Relaxed surfaces of Ca19Ag8N7 (Fm-3m)

Miller indices refer to the conventional cell with roughly a = 14.7 Å. A slab's termination, or an adsorbate's site, needn't be the most stable one. Unless it was free, the lattice is the bulk crystal's, which may come from another functional.

A (100) slab with N added as an adsorbate (8 Ag, 19 Ca and 8 N atoms), relaxed in RPBE with the first 24 atoms held:
35
Lattice="10.4551 0 0 0 10.4551 0 0 0 20.2147" pbc="T T F"
N 5.228 5.228 6.33
Ca 3.53 3.53 6.431
Ca 6.925 3.53 6.431
Ca 3.53 6.925 6.431
Ca 6.925 6.925 6.431
Ca 0 0 6.452
Ag 3.671 0 6.597
Ag 6.784 0 6.597
Ag 0 3.671 6.597
Ag 0 6.784 6.597
N 0 0 8.857
Ca 1.728 1.728 8.857
Ca 8.727 1.728 8.857
Ca 5.228 1.798 8.857
N 3.406 3.406 8.857
N 7.049 3.406 8.857
Ca 1.798 5.228 8.857
Ca 5.228 5.228 8.857
Ca 8.657 5.228 8.857
N 3.406 7.049 8.857
N 7.049 7.049 8.857
Ca 1.728 8.727 8.857
Ca 5.228 8.657 8.857
Ca 8.727 8.727 8.857
Ag 6.785 0.059 11.125
Ag 10.396 3.67 11.124
Ag 0.059 6.785 11.125
Ag 3.67 10.396 11.124
Ca -0.001 -0.001 11.27
Ca 3.215 3.215 11.32
Ca 6.911 3.543 11.294
Ca 3.543 6.911 11.294
Ca 7.24 7.24 11.321
N 4.767 4.767 11.535
N 5.689 5.689 11.535

A (100) slab with N added as an adsorbate (8 Ag, 19 Ca and 8 N atoms), relaxed in RPBE with the first 24 atoms held:
35
Lattice="10.4551 0 0 0 10.4551 0 0 0 20.2147" pbc="T T F"
N 5.228 5.228 6.33
Ca 3.53 3.53 6.431
Ca 6.925 3.53 6.431
Ca 3.53 6.925 6.431
Ca 6.925 6.925 6.431
Ca 0 0 6.452
Ag 3.671 0 6.597
Ag 6.784 0 6.597
Ag 0 3.671 6.597
Ag 0 6.784 6.597
N 0 0 8.857
Ca 1.728 1.728 8.857
Ca 8.727 1.728 8.857
Ca 5.228 1.798 8.857
N 3.406 3.406 8.857
N 7.049 3.406 8.857
Ca 1.798 5.228 8.857
Ca 5.228 5.228 8.857
Ca 8.657 5.228 8.857
N 3.406 7.049 8.857
N 7.049 7.049 8.857
Ca 1.728 8.727 8.857
Ca 5.228 8.657 8.857
Ca 8.727 8.727 8.857
Ag 3.676 -0.001 11.111
Ag 6.849 0 11.122
Ag 10.38 3.625 11.136
Ag 10.381 6.829 11.136
N 8.747 5.227 11.226
Ca 0.079 0 11.252
Ca 3.519 3.518 11.292
Ca 7.065 3.673 11.333
Ca 7.064 6.781 11.334
Ca 3.52 6.937 11.292
N 5.09 5.227 11.395

A (100) slab with N added as an adsorbate (8 Ag, 19 Ca and 8 N atoms), relaxed in RPBE with the first 24 atoms held:
35
Lattice="10.4551 0 0 0 10.4551 0 0 0 20.2147" pbc="T T F"
N 5.228 5.228 6.33
Ca 3.53 3.53 6.431
Ca 6.925 3.53 6.431
Ca 3.53 6.925 6.431
Ca 6.925 6.925 6.431
Ca 0 0 6.452
Ag 3.671 0 6.597
Ag 6.784 0 6.597
Ag 0 3.671 6.597
Ag 0 6.784 6.597
N 0 0 8.857
Ca 1.728 1.728 8.857
Ca 8.727 1.728 8.857
Ca 5.228 1.798 8.857
N 3.406 3.406 8.857
N 7.049 3.406 8.857
Ca 1.798 5.228 8.857
Ca 5.228 5.228 8.857
Ca 8.657 5.228 8.857
N 3.406 7.049 8.857
N 7.049 7.049 8.857
Ca 1.728 8.727 8.857
Ca 5.228 8.657 8.857
Ca 8.727 8.727 8.857
N 1.085 2.361 11.025
Ag 0.001 6.847 11.124
Ag 6.842 10.449 11.126
Ag 3.871 10.32 11.176
Ca 0.2 0.322 11.317
Ca 3.2 3.307 11.271
Ca 6.826 3.558 11.306
Ag 10.143 3.948 11.27
Ca 3.557 6.901 11.298
Ca 6.962 6.865 11.316
N 5.245 5.298 11.402

A (100) slab (8 Ag, 19 Ca and 7 N atoms), relaxed in RPBE with the first 24 atoms held:
34
Lattice="10.4551 0 0 0 10.4551 0 0 0 20.2147" pbc="T T F"
N 5.228 5.228 6.33
Ca 3.53 3.53 6.431
Ca 6.925 3.53 6.431
Ca 3.53 6.925 6.431
Ca 6.925 6.925 6.431
Ca 0 0 6.452
Ag 3.671 0 6.597
Ag 6.784 0 6.597
Ag 0 3.671 6.597
Ag 0 6.784 6.597
N 0 0 8.857
Ca 1.728 1.728 8.857
Ca 8.727 1.728 8.857
Ca 5.228 1.798 8.857
N 3.406 3.406 8.857
N 7.049 3.406 8.857
Ca 1.798 5.228 8.857
Ca 5.228 5.228 8.857
Ca 8.657 5.228 8.857
N 3.406 7.049 8.857
N 7.049 7.049 8.857
Ca 1.728 8.727 8.857
Ca 5.228 8.657 8.857
Ca 8.727 8.727 8.857
Ag 10.45 3.685 11.126
Ag 10.443 6.779 11.124
Ag 6.779 10.443 11.124
Ag 3.685 10.45 11.126
Ca 0.001 0.001 11.263
Ca 3.526 3.526 11.289
Ca 6.923 3.526 11.287
Ca 3.526 6.923 11.287
Ca 6.918 6.918 11.287
N 5.218 5.218 11.391
